Relaxed structures: Pbcn MgTe2O5(010) on I-42m Zr3GeO8(101)

2 cells of MgTe2O5(010) on 3 of Zr3GeO8(101), with [101] along [1-3-1]; the film is strained by +4.1% and −2.4% in the plane and −0.6% along its normal. The learned potential PET-MAD placed the film on the substrate, for up to three pairs of terminations. DFT then relaxed up to 6 Å on each side of the interface, with the rest of the substrate held and the rest of the film rigid, and the same atoms of each slab alone.

The interface (12 Ge, 16 Mg, 176 O, 32 Te and 36 Zr atoms), relaxed in r2SCAN+rVV10:
272
Lattice="7.5133 5.7962 0 -7.5133 5.7962 0 0 0 51.84" pbc="T T F"
O 1.464 1.524 6.503
O -1.04 7.32 6.503
O 3.969 7.32 6.503
O -4.061 4.842 6.836
O 0.948 4.842 6.836
O 5.957 4.842 6.836
Zr 0.291 3.009 7.166
Zr -2.214 8.805 7.166
Zr 2.795 8.805 7.166
O -1.32 4.409 7.839
O 3.689 4.409 7.839
O 1.185 10.205 7.839
Zr -5.052 6.253 7.869
Zr -0.043 6.253 7.869
Zr 4.965 6.253 7.869
O -0.934 1.756 8.332
O -3.439 7.552 8.332
O 1.57 7.552 8.332
O -3.574 2.845 8.794
O 1.434 2.845 8.794
O -1.07 8.641 8.794
Ge -2.403 4.138 9.193
Ge 2.606 4.138 9.193
Ge 0.102 9.935 9.193
O -3.531 5.363 9.749
O 1.478 5.363 9.749
O 6.487 5.363 9.749
O -5.987 6.179 9.76
O -0.978 6.179 9.76
O 4.031 6.179 9.76
Zr -0.011 1.646 10.271
Zr -2.515 7.442 10.271
Zr 2.494 7.442 10.271
O -1.388 3.606 10.524
O 3.621 3.606 10.524
O 1.116 9.402 10.524
O -4.046 3.163 11.3
O 0.963 3.163 11.3
O -1.542 8.959 11.3
Zr -4.994 5.104 11.427
Zr 0.015 5.104 11.427
Zr 5.024 5.104 11.427
O -1.521 1.228 11.579
O -4.026 7.024 11.579
O 0.983 7.024 11.579
O -6.444 6.565 12.304
O -1.435 6.565 12.304
O 3.573 6.565 12.304
Zr -2.504 2.743 12.543
Zr 2.504 2.743 12.543
Zr 0 8.539 12.543
O -0.986 4.027 13.021
O 4.023 4.027 13.021
O 1.519 9.823 13.021
O -3.573 4.875 13.114
O 1.435 4.875 13.114
O -1.069 10.671 13.114
Ge 0 0.386 13.673
Ge -2.504 6.182 13.673
Ge 2.504 6.182 13.673
O -1.069 1.692 14.232
O -3.573 7.489 14.232
O 1.435 7.489 14.232
O 1.519 2.541 14.325
O -0.985 8.337 14.325
O 4.023 8.337 14.325
Zr 0 3.825 14.802
Zr -2.504 9.621 14.802
Zr 2.504 9.621 14.802
O -6.444 5.799 15.042
O -1.435 5.799 15.042
O 3.573 5.799 15.042
O -4.023 5.339 15.761
O 0.986 5.339 15.761
O 5.994 5.339 15.761
Zr -5.009 7.264 15.931
Zr 0 7.264 15.931
Zr 5.009 7.264 15.931
O -1.519 3.392 16.102
O 3.49 3.392 16.102
O 0.985 9.188 16.102
O 1.069 2.933 16.821
O -1.435 8.729 16.821
O 3.573 8.729 16.821
Zr -2.504 4.907 17.061
Zr 2.504 4.907 17.061
Zr 0 10.703 17.061
O -5.994 6.191 17.538
O -0.986 6.191 17.538
O 4.023 6.191 17.538
O -1.069 1.243 17.631
O -3.573 7.039 17.631
O 1.435 7.039 17.631
Ge 0 2.55 18.19
Ge -2.504 8.346 18.19
Ge 2.504 8.346 18.19
O 1.428 9.647 18.725
O -1.057 3.851 18.769
O 3.947 3.853 18.765
O 1.523 4.73 18.847
O -0.989 10.525 18.846
O -3.481 4.718 18.867
Zr -4.997 5.998 19.294
Zr -0.018 6.006 19.334
Zr 4.979 6.019 19.346
O 1.107 2.133 19.502
O -1.401 7.941 19.505
O 3.608 7.973 19.53
O -1.503 1.717 20.309
O -4.022 7.493 20.329
O 1.006 7.544 20.309
Zr 2.496 3.669 20.434
Zr -0.01 9.43 20.419
Zr -2.507 3.606 20.505
O -6.461 5.481 20.628
O -1.533 5.53 20.606
O 3.484 5.58 20.684
O 6.063 5.039 21.302
O 1.015 5.095 21.337
O -3.888 5.051 21.449
Zr 0.06 1.207 21.534
Zr -2.537 6.975 21.622
Zr 2.396 7.018 21.683
O 1.446 2.625 21.923
O -1.033 8.305 21.948
O 3.974 8.231 22.112
O 3.809 3.519 22.25
O -1.229 3.501 22.356
O 1.33 9.297 22.415
Ge 5.102 4.654 22.731
Ge 0.044 4.713 22.8
Ge -4.981 4.758 22.819
O -0.875 1.073 23.212
O -5.865 6.214 23.249
O -1.094 6.002 23.287
O 1.383 6.836 23.353
O -3.369 7.085 23.483
O 4.246 5.966 23.599
Zr 2.436 2.38 23.653
Zr -0.155 8.056 23.74
Zr -2.411 2.114 23.77
O 1.03 4.054 24.078
O -1.426 9.823 24.062
O -3.888 4.335 24.176
Mg -2.607 5.924 24.85
O 3.57 3.493 25.255
Mg 5.006 5.058 25.467
O -1.11 7.195 25.53
O 1.09 8.477 25.525
O 1.544 1.996 25.599
O 4.01 8.052 25.614
O -1.357 1.121 25.68
Te 2.712 9.257 26.176
Te 0.294 0.563 26.327
Te 2.213 3.675 26.533
Te 0.34 6.527 26.524
O -3.593 5.859 26.648
O -0.833 4.826 26.788
O 3.615 5.386 26.961
O -1.075 10.486 26.953
O 2.609 8.153 27.804
O 0.166 1.578 27.884
O 2.923 2.679 27.964
O -0.114 7.317 28.11
Te -1.252 3.69 28.281
Te -3.367 6.599 28.337
Te 3.996 6.593 28.368
Te -1.389 9.508 28.527
O -2.371 4.967 29.199
O -4.949 6.129 29.23
O 0.31 3.941 29.261
O 0.267 9.766 29.344
Mg 1.437 2.109 29.405
O 5.149 5.13 29.414
O 2.522 6.184 29.415
Mg 1.35 7.972 29.436
O -2.357 2.171 30.701
Mg -6.116 5.067 30.673
Mg 1.397 5.067 30.673
O -2.357 7.968 30.701
O 0.317 1.106 30.773
O 2.483 3.234 30.775
O 0.317 6.902 30.773
O 2.483 9.03 30.775
Te -3.421 3.615 31.64
Te 4.093 3.615 31.64
Te -1.293 6.524 31.638
Te 6.22 6.524 31.638
O -0.01 4.707 32.222
O -4.717 5.413 32.23
O 2.796 5.413 32.23
O -0.01 10.503 32.222
O -0.972 1.8 33.14
O -0.972 7.596 33.14
O -3.734 8.327 33.137
O 3.779 8.327 33.137
Te 0.379 3.629 33.705
Te -5.095 6.51 33.706
Te 2.418 6.51 33.706
Te 0.379 9.425 33.705
O -1.227 3.888 34.625
O -3.49 6.241 34.625
O 4.024 6.241 34.625
O -1.227 9.684 34.625
Mg -2.355 2.165 34.688
O -6.124 5.074 34.681
O 1.389 5.074 34.681
Mg -2.355 7.961 34.688
O 1.414 2.152 35.934
Mg -2.358 5.065 35.926
Mg 5.155 5.065 35.926
O 1.414 7.948 35.934
O -1.226 0.99 35.991
O -3.485 3.344 35.989
O 4.028 3.344 35.989
O -1.226 6.786 35.991
Te 0.38 0.719 36.909
Te 2.418 3.604 36.904
Te 0.38 6.515 36.909
Te 2.418 9.401 36.904
O -0.977 4.698 37.477
O -3.743 5.43 37.476
O 3.77 5.43 37.476
O -0.977 10.494 37.477
O 0.002 1.813 38.387
O 2.804 2.527 38.391
O 0.002 7.61 38.387
O 2.804 8.324 38.391
Te -1.295 3.62 38.977
Te -3.42 6.509 38.974
Te 4.094 6.509 38.974
Te -1.295 9.416 38.977
O 0.314 4 39.843
O -5.028 6.13 39.842
O 2.485 6.13 39.842
O 0.314 9.796 39.843
Mg 1.402 2.169 39.941
O -2.352 5.071 39.911
O 5.162 5.071 39.911
Mg 1.402 7.965 39.941
Mg -6.117 5.065 41.234
Mg 1.397 5.065 41.234
O 0.296 1.033 41.26
O -2.349 2.179 41.295
O 2.507 3.304 41.261
O 0.296 6.829 41.26
O -2.349 7.975 41.295
O 2.507 9.1 41.261
Te -3.411 3.667 42.166
Te 4.102 3.667 42.166
Te -1.297 6.479 42.172
Te 6.216 6.479 42.172
O -0.012 4.632 42.796
O -4.726 5.493 42.802
O 2.787 5.493 42.802
O -0.012 10.428 42.796
O -0.91 1.624 43.746
O -0.91 7.42 43.746
O -3.787 8.509 43.735
O 3.726 8.509 43.735
Te 0.397 3.654 44.371
Te -5.12 6.507 44.357
Te 2.393 6.507 44.357
Te 0.397 9.45 44.371
Mg -2.353 2.165 44.971
Mg -2.353 7.961 44.971
O -1.186 3.73 45.336
O -6.144 5.102 45.295
O 1.369 5.102 45.295
O -3.539 6.402 45.325
O 3.974 6.402 45.325
O -1.186 9.526 45.336

The strained slab of Pbcn MgTe2O5(010) alone (16 Mg, 80 O and 32 Te atoms), relaxed in r2SCAN+rVV10:
128
Lattice="7.5133 5.7962 0 -7.5133 5.7962 0 0 0 33.6" pbc="T T F"
O 1.405 2.175 6.803
O -3.536 3.507 6.775
O 3.977 3.507 6.776
O -1.172 6.646 6.777
O 6.341 6.646 6.777
O 1.405 7.971 6.802
Mg -2.354 5.076 7.136
Mg 5.159 5.076 7.136
Te 0.406 0.763 7.732
Te 2.399 3.592 7.731
Te 0.406 6.559 7.732
Te 2.399 9.388 7.73
O -0.917 4.525 8.378
O -3.793 5.627 8.378
O 3.721 5.627 8.378
O -0.917 10.321 8.378
O 0.003 1.745 9.294
O 2.803 2.614 9.294
O 0.003 7.541 9.293
O 2.803 8.41 9.294
Te -1.302 3.588 9.944
Te -3.406 6.562 9.944
Te 4.107 6.562 9.944
Te -1.302 9.384 9.944
O 0.29 3.94 10.842
O -2.355 5.076 10.813
O 5.159 5.076 10.813
O -4.998 6.213 10.844
O 2.516 6.213 10.844
O 0.29 9.736 10.842
Mg 1.404 2.179 10.864
Mg 1.404 7.976 10.864
O -2.354 2.181 12.191
Mg -6.113 5.077 12.164
Mg 1.4 5.077 12.164
O -2.354 7.977 12.191
O 0.32 1.115 12.263
O 2.486 3.243 12.265
O 0.32 6.912 12.263
O 2.486 9.039 12.265
Te -3.418 3.624 13.13
Te 4.096 3.624 13.13
Te -1.29 6.533 13.128
Te 6.223 6.533 13.128
O -0.007 4.717 13.712
O -4.714 5.423 13.72
O 2.799 5.423 13.72
O -0.007 10.513 13.712
O -0.969 1.809 14.63
O -0.969 7.605 14.63
O -3.731 8.337 14.627
O 3.782 8.337 14.627
Te 0.382 3.638 15.195
Te -5.092 6.519 15.196
Te 2.421 6.52 15.196
Te 0.382 9.435 15.195
O -1.224 3.897 16.116
O -3.487 6.25 16.115
O 4.027 6.25 16.115
O -1.224 9.693 16.116
Mg -2.353 2.174 16.178
O -6.121 5.084 16.171
O 1.392 5.084 16.171
Mg -2.353 7.971 16.178
O 1.417 2.162 17.424
Mg -2.355 5.075 17.417
Mg 5.158 5.075 17.417
O 1.417 7.958 17.424
O -1.223 0.999 17.481
O -3.483 3.353 17.479
O 4.031 3.353 17.479
O -1.223 6.795 17.481
Te 0.383 0.728 18.399
Te 2.421 3.614 18.395
Te 0.383 6.525 18.399
Te 2.421 9.41 18.395
O -0.974 4.707 18.967
O -3.74 5.439 18.966
O 3.773 5.439 18.966
O -0.974 10.504 18.967
O 0.005 1.823 19.877
O 2.806 2.537 19.881
O 0.005 7.619 19.877
O 2.806 8.333 19.881
Te -1.292 3.629 20.467
Te -3.417 6.518 20.465
Te 4.096 6.518 20.465
Te -1.292 9.425 20.467
O 0.317 4.009 21.333
O -5.025 6.14 21.333
O 2.488 6.14 21.333
O 0.317 9.805 21.333
Mg 1.405 2.178 21.432
O -2.349 5.081 21.401
O 5.165 5.081 21.401
Mg 1.405 7.975 21.432
Mg -6.114 5.074 22.724
Mg 1.399 5.074 22.724
O 0.299 1.043 22.75
O -2.346 2.189 22.785
O 2.51 3.313 22.752
O 0.299 6.839 22.75
O -2.346 7.985 22.785
O 2.51 9.109 22.752
Te -3.408 3.676 23.657
Te 4.105 3.676 23.657
Te -1.294 6.488 23.662
Te 6.219 6.488 23.662
O -0.009 4.641 24.286
O -4.724 5.502 24.292
O 2.79 5.502 24.292
O -0.009 10.438 24.286
O -0.907 1.633 25.236
O -0.907 7.429 25.236
O -3.784 8.519 25.225
O 3.729 8.519 25.225
Te -5.118 6.516 25.848
Te 2.396 6.516 25.848
Te 0.4 3.664 25.861
Te 0.4 9.46 25.861
Mg -2.351 2.174 26.462
Mg -2.351 7.971 26.462
O -1.183 3.739 26.826
O -6.141 5.111 26.785
O 1.372 5.111 26.785
O -3.536 6.411 26.815
O 3.977 6.411 26.815
O -1.183 9.535 26.826

The interface (12 Ge, 16 Mg, 176 O, 32 Te and 36 Zr atoms), relaxed in r2SCAN+rVV10:
272
Lattice="7.5133 5.7962 0 -7.5133 5.7962 0 0 0 51.84" pbc="T T F"
O -1.5 4.927 6.518
O 3.509 4.927 6.518
O 1.005 10.723 6.518
O -0.959 1.69 7.075
Zr -5.177 6.453 7.105
Zr -0.169 6.453 7.105
Zr 4.84 6.453 7.105
O -3.464 7.486 7.075
O 1.545 7.486 7.075
O -3.405 2.637 7.289
O 1.604 2.637 7.289
O -0.9 8.433 7.289
Ge -2.491 4.108 7.722
Ge 2.518 4.108 7.722
Ge 0.013 9.904 7.722
O -3.854 5.179 8.236
O 1.154 5.179 8.236
O 6.163 5.179 8.236
O -6.137 6.301 8.793
O -1.129 6.301 8.793
O 3.88 6.301 8.793
Zr -0.112 1.923 8.856
Zr -2.617 7.719 8.856
Zr 2.392 7.719 8.856
O -1.425 3.72 9.127
O 3.584 3.72 9.127
O 1.079 9.516 9.127
O -4.02 3.226 10.015
O 0.989 3.226 10.015
O -1.515 9.022 10.015
Zr -5.019 5.121 10.237
Zr -0.01 5.121 10.237
Zr 4.998 5.121 10.237
O -1.448 1.243 10.26
O -3.952 7.04 10.26
O 1.056 7.04 10.26
O -6.288 6.58 11.246
O -1.28 6.58 11.246
O 3.729 6.58 11.246
Zr -2.538 2.7 11.325
Zr 2.47 2.7 11.325
Zr -0.034 8.496 11.325
O -0.986 4.027 11.801
O 4.023 4.027 11.801
O 1.519 9.823 11.801
O -3.573 4.875 11.894
O 1.435 4.875 11.894
O -1.069 10.671 11.894
Ge 0 0.386 12.453
Ge -2.504 6.182 12.453
Ge 2.504 6.182 12.453
O -1.069 1.692 13.012
O -3.573 7.489 13.012
O 1.435 7.489 13.012
O 1.519 2.541 13.105
O -0.985 8.337 13.105
O 4.023 8.337 13.105
Zr 0 3.825 13.582
Zr -2.504 9.621 13.582
Zr 2.504 9.621 13.582
O -6.444 5.799 13.822
O -1.435 5.799 13.822
O 3.573 5.799 13.822
O -4.023 5.339 14.541
O 0.986 5.339 14.541
O 5.994 5.339 14.541
Zr -5.009 7.264 14.712
Zr 0 7.264 14.712
Zr 5.009 7.264 14.712
O -1.519 3.392 14.882
O 3.49 3.392 14.882
O 0.985 9.188 14.882
O 1.069 2.933 15.601
O -1.435 8.729 15.601
O 3.573 8.729 15.601
Zr -2.504 4.907 15.841
Zr 2.504 4.907 15.841
Zr 0 10.703 15.841
O -5.994 6.191 16.319
O -0.986 6.191 16.319
O 4.023 6.191 16.319
O -1.069 1.243 16.411
O -3.573 7.039 16.411
O 1.435 7.039 16.411
Ge 0 2.55 16.97
Ge -2.504 8.346 16.97
Ge 2.504 8.346 16.97
O -1.069 3.857 17.529
O 3.94 3.857 17.529
O 1.435 9.653 17.529
O -3.49 4.705 17.622
O 1.519 4.705 17.622
O -0.986 10.501 17.622
Zr -5.009 5.989 18.1
Zr 0 5.989 18.1
Zr 5.009 5.989 18.1
O 1.069 2.167 18.339
O -1.435 7.963 18.339
O 3.573 7.963 18.339
O -1.514 1.688 19.039
O -4.007 7.489 19.063
O 0.997 7.517 19.074
Zr -2.497 3.621 19.224
Zr 2.522 3.608 19.214
Zr 0.008 9.438 19.209
O -1.546 5.567 19.348
O 3.499 5.545 19.399
O -6.531 5.57 19.404
O -3.923 5.129 20.134
O 1.083 5.112 20.068
O 6.114 5.109 20.165
Zr -0.057 1.266 20.402
Zr 2.505 7.039 20.364
Zr -2.526 7.051 20.423
O 1.533 2.505 20.804
O -1.023 3.342 20.847
O -0.957 8.334 20.836
O 4.05 8.27 20.841
O 4.004 3.358 20.925
O 1.48 9.235 20.947
Ge 0.021 4.645 21.39
Ge 5.091 4.62 21.535
Ge -4.951 4.727 21.514
O -1.171 5.843 21.871
O 3.971 5.897 22.053
O -6.071 5.989 22.086
O 1.566 6.907 22.235
O -1 1.163 22.279
O -3.454 6.921 22.341
Zr 0.116 8.352 22.552
Zr -2.639 2.379 22.73
Zr 2.381 2.375 22.663
O -3.739 4.262 22.706
O 1.148 4.282 22.681
O -1.229 10.13 22.828
Zr 2.583 5.561 23.622
Zr -2.311 5.66 23.624
O 3.415 3.725 23.685
Zr 0.042 0.068 23.783
O -1.546 3.782 23.837
O 1.159 9.731 23.766
O -0.809 7.322 23.922
O 1.047 1.818 24.101
O 3.566 7.496 24.11
O -4.274 5.626 24.909
O -1.434 1.14 25.085
Mg -0.204 3.048 25.202
O 1.225 4.63 25.35
O 3.649 5.481 25.538
Te 2.113 9.938 25.569
O -1.972 6.105 25.697
Mg -0.735 7.685 25.781
O 0.574 10.986 25.826
Te 4.532 7.095 26.183
Te 2.607 3.997 26.47
Te -3.539 6.535 26.696
O -1.646 3.285 26.789
O 0.958 7.856 26.77
O -1.867 8.85 26.846
O 1.054 2.503 26.947
O -4.683 5.1 27.384
O 5.094 6.02 27.716
O 2.243 5.065 27.941
O -2.429 6.052 28.189
Te -1.325 9.937 28.257
Te 0.786 1.288 28.375
Te -1.301 4.174 28.396
Te 0.828 7.027 28.472
O -5.069 7.309 29.239
O 2.48 7.427 29.241
O 4.682 3.854 29.326
O -0.184 8.477 29.298
O -0.282 2.513 29.364
O -2.809 3.744 29.391
Mg 3.597 5.615 29.368
Mg -3.922 5.507 29.498
O -0.225 5.592 30.694
Mg -3.98 8.492 30.666
Mg 3.534 8.492 30.666
O -0.225 11.388 30.694
O -5.066 4.53 30.767
O 2.448 4.53 30.767
O -2.899 6.657 30.766
O 4.614 6.657 30.766
Te -1.289 1.24 31.631
Te 0.838 4.149 31.633
Te -1.289 7.036 31.631
Te 0.838 9.945 31.633
O 2.135 2.35 32.222
O -2.572 3.056 32.215
O 2.135 8.146 32.222
O -2.572 8.852 32.215
O -6.361 5.232 33.129
O 1.152 5.232 33.129
O -1.611 5.964 33.133
O 5.903 5.964 33.133
Te -2.962 4.134 33.698
Te 4.552 4.134 33.698
Te -5 7.049 33.699
Te 2.513 7.049 33.699
O 0.907 1.523 34.618
O -1.355 3.876 34.618
O 0.907 7.319 34.618
O -1.355 9.672 34.618
Mg -0.227 5.598 34.681
O -3.971 8.485 34.674
O 3.542 8.485 34.674
Mg -0.227 11.395 34.681
Mg -0.224 2.698 35.919
O -3.997 5.611 35.927
O 3.517 5.611 35.927
Mg -0.224 8.494 35.919
O 0.903 4.42 35.982
O -1.357 6.774 35.984
O 6.157 6.774 35.984
O 0.903 10.216 35.982
Te -5 4.159 36.897
Te 2.513 4.159 36.897
Te -2.963 7.044 36.902
Te 4.551 7.044 36.902
O 1.161 2.333 37.468
O -1.605 3.065 37.469
O 1.161 8.13 37.468
O -1.605 8.862 37.469
O -5.386 5.236 38.383
O 2.128 5.236 38.383
O -2.585 5.95 38.379
O 4.929 5.95 38.379
Te 0.838 1.254 38.967
Te -1.288 4.144 38.969
Te 0.838 7.051 38.967
Te -1.288 9.94 38.969
O -2.896 3.764 39.836
O 4.617 3.764 39.836
O -5.067 7.429 39.835
O 2.446 7.429 39.835
O -0.231 2.692 39.904
Mg -3.984 5.594 39.934
Mg 3.529 5.594 39.934
O -0.231 8.488 39.904
Mg -3.979 8.495 41.227
Mg 3.535 8.495 41.227
O -5.089 4.46 41.254
O 2.424 4.46 41.254
O -0.233 5.584 41.288
O -2.879 6.73 41.253
O 4.635 6.73 41.253
O -0.233 11.38 41.288
Te -1.285 1.285 42.165
Te 0.829 4.097 42.159
Te -1.285 7.081 42.165
Te 0.829 9.893 42.159
O 2.144 2.271 42.794
O -2.571 3.131 42.789
O 2.144 8.067 42.794
O -2.571 8.927 42.789
O -6.308 5.05 43.727
O 1.205 5.05 43.727
O -1.672 6.139 43.739
O 5.841 6.14 43.739
Te -2.979 4.109 44.364
Te 4.534 4.109 44.364
Te -4.975 7.053 44.35
Te 2.538 7.053 44.35
Mg -0.229 5.598 44.964
Mg -0.229 11.395 44.964
O 0.957 1.361 45.317
O -1.397 4.034 45.329
O 0.957 7.158 45.317
O -3.951 8.458 45.288
O 3.562 8.458 45.288
O -1.397 9.83 45.329

The interface (12 Ge, 16 Mg, 176 O, 32 Te and 36 Zr atoms), relaxed in r2SCAN+rVV10:
272
Lattice="7.5133 5.7962 0 -7.5133 5.7962 0 0 0 53.76" pbc="T T F"
O 1.061 2.664 7.363
O -1.444 8.46 7.363
O 3.565 8.46 7.363
Ge -2.949 3.693 8.3
Ge 2.06 3.693 8.3
Ge -0.445 9.489 8.3
O -3.428 5.371 8.485
O 1.581 5.371 8.485
O 6.59 5.371 8.485
O -5.923 6.124 8.568
O -0.914 6.124 8.568
O 4.095 6.124 8.568
Zr 0.092 1.469 8.903
O -1.339 3.428 8.923
O 3.669 3.428 8.923
Zr -2.413 7.265 8.903
Zr 2.596 7.265 8.903
O 1.165 9.224 8.923
O -3.894 3.191 9.872
O 1.115 3.191 9.872
O -1.39 8.987 9.872
Zr -5.028 5.171 10.032
Zr -0.019 5.171 10.032
Zr 4.989 5.171 10.032
O -1.487 1.213 10.329
O -3.991 7.009 10.329
O 1.017 7.009 10.329
O -6.466 6.597 11.005
O -1.457 6.597 11.005
O 3.552 6.597 11.005
Zr -2.447 2.693 11.302
Zr 2.562 2.693 11.302
Zr 0.057 8.489 11.302
O -0.946 4.005 11.647
O 4.063 4.005 11.647
O 1.558 9.801 11.647
O -3.559 4.852 11.846
O 1.45 4.852 11.846
O -1.055 10.649 11.846
Ge -0.013 0.372 12.365
Ge -2.518 6.168 12.365
Ge 2.491 6.168 12.365
O -1.069 1.692 12.93
O -3.573 7.489 12.93
O 1.435 7.489 12.93
O 1.519 2.541 13.022
O -0.985 8.337 13.022
O 4.023 8.337 13.022
Zr 0 3.825 13.5
Zr -2.504 9.621 13.5
Zr 2.504 9.621 13.5
O -6.444 5.799 13.739
O -1.435 5.799 13.739
O 3.573 5.799 13.739
O -4.023 5.339 14.459
O 0.986 5.339 14.459
O 5.994 5.339 14.459
Zr -5.009 7.264 14.629
Zr 0 7.264 14.629
Zr 5.009 7.264 14.629
O -1.519 3.392 14.8
O 3.49 3.392 14.8
O 0.985 9.188 14.8
O 1.069 2.933 15.519
O -1.435 8.729 15.519
O 3.573 8.729 15.519
Zr -2.504 4.907 15.758
Zr 2.504 4.907 15.758
Zr 0 10.703 15.758
O -5.994 6.191 16.236
O -0.986 6.191 16.236
O 4.023 6.191 16.236
O -1.069 1.243 16.328
O -3.573 7.039 16.328
O 1.435 7.039 16.328
Ge 0 2.55 16.888
Ge -2.504 8.346 16.888
Ge 2.504 8.346 16.888
O -1.069 3.857 17.447
O 3.94 3.857 17.447
O 1.435 9.653 17.447
O -3.49 4.705 17.54
O 1.519 4.705 17.54
O -0.986 10.501 17.54
Zr -5.009 5.989 18.017
Zr 0 5.989 18.017
Zr 5.009 5.989 18.017
O 1.069 2.167 18.257
O -1.435 7.963 18.257
O 3.573 7.963 18.257
O -1.519 1.707 18.976
O -4.023 7.503 18.976
O 0.986 7.504 18.976
Zr -2.504 3.632 19.146
Zr 2.504 3.632 19.146
Zr 0 9.428 19.146
O -6.528 5.556 19.317
O -1.519 5.556 19.317
O 3.49 5.556 19.317
O -4.013 5.021 19.95
O 1.054 5.099 20.004
O 6.069 5.112 20.049
Zr -2.427 7.128 20.249
Zr 0.034 1.3 20.303
Zr 2.494 7.059 20.28
O 4.008 8.365 20.735
O 1.55 2.564 20.756
O -1.055 3.405 20.841
O -0.94 8.367 20.802
O 3.96 3.444 20.96
O 1.405 9.243 20.975
Ge -0.055 4.787 21.341
Ge -5.096 4.874 21.334
Ge 5.012 4.798 21.433
O -1.281 5.963 21.812
O -3.752 6.767 21.808
O -6.351 5.976 21.89
O 3.817 6.032 21.9
O 1.308 6.861 21.979
O -1.145 1.12 22.081
Zr -2.536 2.516 22.484
Zr 2.615 2.588 22.605
O -4.094 4.3 22.74
O 1.021 4.349 22.715
Zr 0.136 8.479 22.731
O -1.404 10.128 22.783
Zr -2.706 5.96 23.41
O -1.581 4.053 23.513
Zr 2.293 6.03 23.617
Zr -0.25 0.255 23.725
O 1.111 1.941 23.815
O 3.429 4.173 23.799
O -1.361 7.625 23.882
O 3.783 7.648 23.944
O -3.818 7.513 24.147
O 0.938 10.205 24.081
O 1.363 7.788 24.279
Zr 0.063 3.531 24.578
Zr 2.744 9.329 24.749
O -1.07 1.797 24.843
Zr -2.545 9.018 24.877
O -3.477 5.089 25.177
O 1.189 5.24 25.178
O 5.754 5.141 25.277
Mg 5.272 6.84 26.18
O -1.022 4.375 26.389
O -0.998 8.667 26.391
O 1.22 3.058 26.528
O 3.74 8.094 26.45
Mg -2.431 5.822 26.672
O -3.437 8.01 26.663
O 1.718 9.434 26.687
Te -0.071 10.12 27.04
Te -5.121 7.456 27.324
Te 0.504 4.689 27.445
Te 2.322 7.611 27.575
O -1.084 0.98 27.84
O 3.596 5.93 27.89
O -3.825 5.729 28.076
O -1.015 6.331 28.057
O -0.021 9.365 28.802
O 2.556 2.625 28.894
O -0.123 3.647 28.945
O 2.797 8.478 29.135
Te -1.361 1.913 29.417
Te 3.993 4.831 29.408
Te -1.379 7.571 29.427
Te -3.469 4.731 29.63
O 2.381 5.032 30.323
O 0.157 1.446 30.388
Mg 1.297 3.213 30.445
O 5.027 6.123 30.36
O 0.166 7.291 30.419
O -5.09 5.03 30.47
O -2.462 6.198 30.496
Mg 1.286 9.073 30.472
Mg -6.225 6.167 31.736
Mg 1.288 6.167 31.736
O 2.368 2.206 31.836
O -2.471 3.271 31.764
O 0.202 4.333 31.837
O 2.368 8.002 31.836
O -2.471 9.067 31.764
O 0.202 10.13 31.837
Te -1.407 4.714 32.703
Te 6.106 4.714 32.703
Te -3.535 7.623 32.7
Te 3.979 7.623 32.7
O -0.111 0.717 33.292
O -4.818 5.807 33.285
O 2.695 5.807 33.285
O -0.111 6.513 33.292
O 3.657 2.899 34.203
O -1.094 3.631 34.199
O 3.657 8.696 34.203
O -1.094 9.427 34.199
Te 0.267 1.814 34.769
Te -5.207 4.729 34.768
Te 2.306 4.729 34.768
Te 0.267 7.61 34.769
O -1.338 1.544 35.687
O -3.601 4.987 35.688
O 3.912 4.987 35.688
O -6.217 6.174 35.743
O 1.296 6.174 35.743
O -1.338 7.34 35.687
Mg -2.473 3.265 35.751
Mg -2.473 9.061 35.751
O 1.271 3.252 36.997
Mg -2.47 6.165 36.989
Mg 5.044 6.165 36.989
O 1.271 9.048 36.997
O -1.343 4.444 37.052
O -3.603 7.885 37.054
O 3.911 7.885 37.054
O -1.343 10.24 37.052
Te 2.305 1.819 37.972
Te 0.267 4.704 37.967
Te 2.305 7.615 37.972
Te 0.267 10.5 37.967
O -3.851 5.798 38.539
O 3.662 5.798 38.539
O -1.085 6.53 38.538
O 6.428 6.53 38.538
O 2.683 2.913 39.449
O 2.683 8.709 39.449
O -0.118 3.627 39.453
O -0.118 9.423 39.453
Te -1.408 1.812 40.037
Te -3.533 4.719 40.039
Te 3.98 4.719 40.039
Te -1.408 7.609 40.037
O 0.2 1.434 40.905
O -5.142 5.099 40.906
O 2.371 5.099 40.906
O 0.2 7.23 40.905
Mg 1.283 3.269 41.004
O -2.476 6.171 40.974
O 5.037 6.171 40.974
Mg 1.283 9.065 41.004
O 2.389 2.133 42.323
O 0.178 4.404 42.324
Mg -6.225 6.165 42.297
Mg 1.289 6.165 42.297
O 2.389 7.929 42.323
O 0.178 10.2 42.324
O -2.479 3.279 42.358
O -2.479 9.075 42.358
Te -1.417 4.767 43.229
Te 6.097 4.767 43.229
Te -3.531 7.579 43.235
Te 3.982 7.579 43.235
O -0.101 0.796 43.864
O -4.816 5.732 43.859
O 2.697 5.732 43.859
O -0.101 6.593 43.864
O -1.041 3.813 44.797
O -3.918 8.52 44.809
O 3.595 8.52 44.809
O -1.041 9.609 44.797
Te 0.292 1.811 45.42
Te -5.225 4.754 45.434
Te 2.288 4.754 45.434
Te 0.292 7.607 45.42
Mg -2.475 3.265 46.034
Mg -2.474 9.061 46.034
O -1.289 1.706 46.387
O -3.642 4.829 46.399
O 3.871 4.829 46.399
O -6.197 6.201 46.358
O 1.316 6.201 46.358
O -1.289 7.502 46.387
